Relaxed surfaces of Sn5O6 (P21)

Miller indices refer to the conventional cell with roughly a = 14.1 Å, b = 5.0 Å, c = 5.7 Å, beta = 93.9°. A slab's termination, or an adsorbate's site, needn't be the most stable one. Unless it was free, the lattice is the bulk crystal's, which may come from another functional.

A (100) slab (12 O and 10 Sn atoms), relaxed in r2SCAN with the first 6 atoms held:
22
Lattice="5.01 0 0 0 5.6545 0 0 0 25.4306" pbc="T T F"
O 1.008 1.365 10.537
O 1.587 4.193 10.537
O 3.412 0.067 11.635
O 4.195 2.893 11.642
Sn 0.034 1.108 12.391
Sn 2.563 3.94 12.39
Sn 2.544 2.111 7.143
Sn 0.051 4.936 7.143
O 1.693 0.322 7.89
O 0.903 3.148 7.892
O 3.513 1.851 8.996
O 4.093 4.678 8.996
Sn 2.549 0.195 9.764
Sn 0.046 3.021 9.766
Sn 2.458 0.828 15.741
Sn 4.944 4.075 15.744
O 0.56 0.324 16.49
O 3.06 4.589 16.523
O 3.063 1.757 17.537
O 0.559 3.149 17.532
Sn 4.959 1.246 18.289
Sn 2.448 3.653 18.307

A (101) slab (36 O and 30 Sn atoms), relaxed in r2SCAN:
66
Lattice="5.01 0 0 0 16.028 0 0 0 29.3796" pbc="T T F"
O 1.784 1.449 7.027
Sn 3.163 0.055 7.19
O 1.736 4.469 7.551
Sn 2.329 2.82 8.416
Sn 4.881 9.153 8.371
O 3.042 9.828 8.595
Sn 2.558 5.903 8.708
O 3.644 1.214 8.825
O 3.558 4.145 9.428
Sn 4.958 12.804 9.363
O 0.524 10.807 9.508
O 1.032 2.534 9.922
O 0.963 5.73 10.138
O 3.047 12.461 10.147
Sn 4.926 0.833 10.447
Sn 2.41 10.43 10.411
Sn 4.998 4.078 10.892
Sn 0.105 7.254 11.263
O 0.548 13.059 11.392
Sn 2.455 13.936 11.535
O 4.081 2.356 11.614
O 4.031 5.582 11.954
O 1.493 3.965 12.337
O 1.622 7.158 12.678
Sn 2.485 2.214 12.951
Sn 4.954 11.768 12.954
O 3.053 12.661 13.106
Sn 2.499 5.434 13.403
Sn 2.494 8.623 13.965
O 3.384 3.72 14.121
O 0.538 13.293 14.316
Sn 4.929 15.3 14.253
O 3.479 6.844 14.537
O 0.974 5.281 14.842
Sn 2.424 12.853 15.127
O 3.043 14.86 15.064
O 0.879 8.405 15.259
Sn 4.999 3.502 15.414
Sn 5.005 6.691 15.977
O 0.548 15.492 16.274
Sn 2.449 0.357 16.426
Sn 4.99 9.911 16.429
O 4.127 4.967 16.702
O 3.998 8.16 17.043
O 1.526 6.543 17.426
O 1.576 9.769 17.765
Sn 4.96 14.217 17.845
O 3.053 15.094 17.988
Sn 2.61 4.871 18.117
Sn 2.493 8.047 18.487
Sn 2.421 11.292 18.933
Sn 4.915 1.695 18.969
O 3.468 6.395 19.242
O 0.542 15.692 19.232
O 3.537 9.591 19.457
O 3.029 1.318 19.872
O 1.053 7.98 19.951
Sn 2.453 15.349 20.017
O 1.139 10.911 20.554
Sn 0.053 6.222 20.672
O 0.537 2.297 20.785
Sn 2.376 2.972 21.009
Sn 4.834 9.305 20.963
O 4.241 7.657 21.829
Sn 0.658 12.07 22.19
O 4.289 10.676 22.352

A (711) slab (84 O and 70 Sn atoms), relaxed in r2SCAN with the first 66 atoms held:
154
Lattice="7.5548 0 0 -0.3196 30.6883 0 0 0 28.7272" pbc="T T F"
O 6.938 3.257 12.139
O 4.7 28.414 12.094
Sn 3.503 17.05 12.298
O 6.318 0.39 12.419
Sn 0.019 16.782 12.423
O 3.943 25.411 12.448
Sn 1.25 4.075 12.55
Sn 5.039 4.094 12.539
O 3.158 12.767 12.526
O 1.038 14.911 12.544
Sn 4.717 23.455 12.646
Sn 2.822 29.112 12.598
Sn 6.6 29.11 12.595
O 2.02 2.116 12.741
Sn 2.282 10.865 12.709
Sn 0.919 23.441 12.653
Sn 6.388 10.632 12.816
O 7.2 27.143 12.775
O 0.465 11.942 13.013
O 5.896 14.083 13.033
O 6.578 24.279 13.061
O 0.944 29.808 13.099
O 1.377 25.108 13.863
O 3.296 30.639 13.908
Sn 0.18 13.744 14.067
Sn 4.251 13.476 14.192
O 0.621 22.105 14.217
O 2.676 27.772 14.189
Sn 1.717 0.788 14.309
Sn 5.482 0.768 14.319
O 7.39 9.461 14.296
O 5.27 11.605 14.314
Sn 1.394 20.148 14.415
Sn 5.152 20.135 14.422
Sn 3.278 25.804 14.364
Sn 7.054 25.806 14.367
Sn 6.515 7.559 14.479
O 3.878 23.837 14.544
O 5.933 29.498 14.51
Sn 3.065 7.326 14.585
O 4.697 8.636 14.782
O 2.573 10.776 14.802
O 3.255 20.973 14.831
O 5.176 26.501 14.868
O 5.61 21.801 15.633
O -0.027 27.333 15.677
Sn 4.413 10.437 15.837
Sn 0.929 10.17 15.961
O 4.853 18.798 15.986
O 6.908 24.466 15.958
O 4.068 6.154 16.065
O 1.948 8.298 16.083
Sn -0.045 22.497 16.134
Sn 3.732 22.5 16.137
Sn 1.84 28.15 16.088
Sn 5.63 28.17 16.078
Sn 3.192 4.253 16.248
Sn 1.829 16.829 16.192
Sn 5.627 16.842 16.184
O 0.555 20.531 16.313
O 2.61 26.192 16.279
Sn 7.297 4.02 16.354
O 1.374 5.33 16.552
O 6.806 7.47 16.572
O -0.067 17.667 16.6
O 1.854 23.195 16.637
O 6.425 4.578 7.071
Sn 3.475 2.678 7.224
Sn 7.262 2.76 7.201
O 1.609 3.58 7.684
O 3.937 4.341 8.424
O 3.325 1.383 8.899
Sn 5.838 4.94 8.927
O 5.649 7.062 8.973
Sn 2.12 4.912 9.117
Sn 0.003 30.065 9.11
Sn 3.78 30.094 9.055
O 6.525 3.018 9.232
Sn 0.069 7.686 9.204
Sn 5.588 17.39 9.297
Sn 1.62 17.959 9.257
O 0.248 5.673 9.401
Sn 7.101 20.783 9.351
O 5.967 0.172 9.54
O 2.658 6.748 9.608
O 7.183 18.715 9.577
O 2.174 19.854 9.642
O 5.171 20.829 9.771
O 0.775 1.023 10.352
Sn 4.331 7.302 10.631
O 2.065 3.678 10.683
O -0.284 28.723 10.687
Sn 2.681 1.688 10.83
Sn 6.439 1.726 10.811
O 6.503 16.105 10.763
O 4.378 18.175 10.8
O 5.086 5.308 10.851
Sn 5.623 14.225 10.916
Sn 4.244 26.744 10.88
Sn 0.48 26.758 10.871
Sn 2.151 13.967 11.033
Sn 3.67 20.21 10.952
O 2.962 30.426 10.987
O 3.792 15.223 11.263
O 1.673 17.327 11.312
O 2.344 27.58 11.307
O 4.561 2.387 11.393
O 2.31 18.538 17.356
O 4.189 24.045 17.452
Sn 1.092 7.143 17.603
Sn 5.158 6.882 17.719
O 6.128 4.975 17.842
O 3.596 21.204 17.76
Sn 2.281 24.838 17.839
Sn 6.057 24.831 17.839
O 0.636 2.826 17.884
O 1.808 15.616 17.911
Sn 0.428 19.201 17.908
Sn 4.188 19.24 17.886
Sn 3.75 0.909 17.957
Sn 7.271 0.945 17.955
Sn 2.553 13.633 18.145
O 4.813 17.265 18.067
O 6.845 22.914 18.058
O 5.489 2.027 18.312
O 3.413 4.081 18.357
O 6.094 19.915 18.384
O 4.227 14.189 19.179
O 0.901 20.761 19.194
Sn 0.027 28.056 19.207
O 6.628 15.282 19.337
Sn 3.621 28.298 19.262
O 4.287 30.234 19.327
Sn 5.274 3.833 19.376
Sn 1.752 3.535 19.53
Sn 6.791 13.272 19.482
O 0.35 17.925 19.509
O 2.636 1.604 19.603
Sn 4.755 16.041 19.63
Sn 6.548 21.538 19.629
Sn 2.768 21.514 19.681
O 1.211 13.875 19.788
Sn 1.039 16.002 19.82
O 3.554 19.556 19.834
O 1.733 29.126 19.925
O 7.521 0.62 20.031
O 2.939 16.602 20.338
O 6.115 28.574 20.455
Sn 1.826 0.268 21.01
O 5.268 17.369 21.069
Sn 5.56 30.465 21.058
Sn 7.171 18.192 21.528
Sn 3.401 18.273 21.516
O 0.449 16.373 21.676

A (401) slab (48 O and 40 Sn atoms), relaxed in r2SCAN with the first 48 atoms held:
88
Lattice="5.01 0 0 0 27.8904 0 0 0 29.9906" pbc="T T F"
O 3.513 27.188 11.527
Sn 2.437 9.373 11.582
Sn 4.942 15.898 12.537
Sn 2.563 22.379 12.579
O 1.008 25.973 12.593
O 1.69 3.4 12.724
Sn 0.045 27.788 12.795
O 3.068 12.973 12.889
O 3.412 24.293 12.858
O 4.092 1.715 12.993
Sn 2.539 5.313 13.011
Sn 4.968 12.152 13.252
O 3.065 15.929 13.483
O 0.56 14.175 13.572
Sn 2.463 17.952 13.804
Sn 0.034 24.79 14.044
O 1.587 0.499 14.062
O 0.907 5.811 14.197
O 0.563 17.131 14.166
Sn 2.55 2.316 14.26
O 4.195 26.704 14.331
O 3.513 4.131 14.462
Sn 0.058 7.725 14.476
Sn 2.437 14.205 14.518
O 1.008 2.915 15.529
Sn 4.942 20.731 15.473
Sn 2.563 27.211 15.514
Sn 0.045 4.73 15.73
O 1.69 8.232 15.66
O 3.412 1.236 15.794
O 3.068 17.806 15.825
O 4.092 6.547 15.929
Sn 2.539 10.146 15.947
Sn 4.968 16.985 16.187
O 3.065 20.762 16.418
O 0.56 19.007 16.508
Sn 2.463 22.785 16.739
Sn 0.034 1.733 16.98
O 1.587 5.332 16.997
O 0.907 10.644 17.132
O 0.563 21.964 17.101
Sn 2.55 7.149 17.196
O 4.195 3.647 17.267
O 3.513 8.964 17.398
Sn 0.058 12.558 17.412
Sn 2.437 19.038 17.453
Sn 4.942 25.564 18.409
O 1.008 7.748 18.464
Sn 2.704 23.381 7.398
Sn 2.297 8.484 7.919
O 0.534 7.707 8.326
O 0.961 23.86 8.417
Sn 0.152 25.852 8.529
O 3.629 22.22 8.669
Sn 4.944 11.08 9.644
O 1.675 26.445 9.782
O 3.042 8.242 9.856
Sn 4.892 22.987 10.033
O 4.043 24.837 9.994
Sn 2.542 0.476 10.082
Sn 4.957 7.391 10.245
O 3.045 11.115 10.541
O 0.514 9.403 10.757
Sn 2.457 13.15 10.882
O 1.597 23.539 11.075
O 0.545 12.34 11.231
O 0.907 0.977 11.255
Sn 2.537 25.378 11.343
Sn 0.051 2.902 11.548
O 4.234 21.903 11.502
Sn 2.557 4.15 18.444
O 1.73 13.034 18.486
Sn 0.032 9.559 18.647
O 3.412 6.07 18.737
O 3.084 22.552 18.738
O 4.104 11.4 18.916
Sn 5.005 21.808 19.122
O 3.138 25.476 19.209
O 0.625 23.864 19.372
Sn 0.038 6.574 19.911
O 1.543 10.099 19.992
Sn 2.386 11.95 19.956
O 4.18 8.494 20.21
Sn 2.533 23.882 20.323
O 1.124 12.72 21.318
Sn 2.658 9.09 21.462
O 3.466 11.082 21.573
Sn 0.184 11.589 22.604
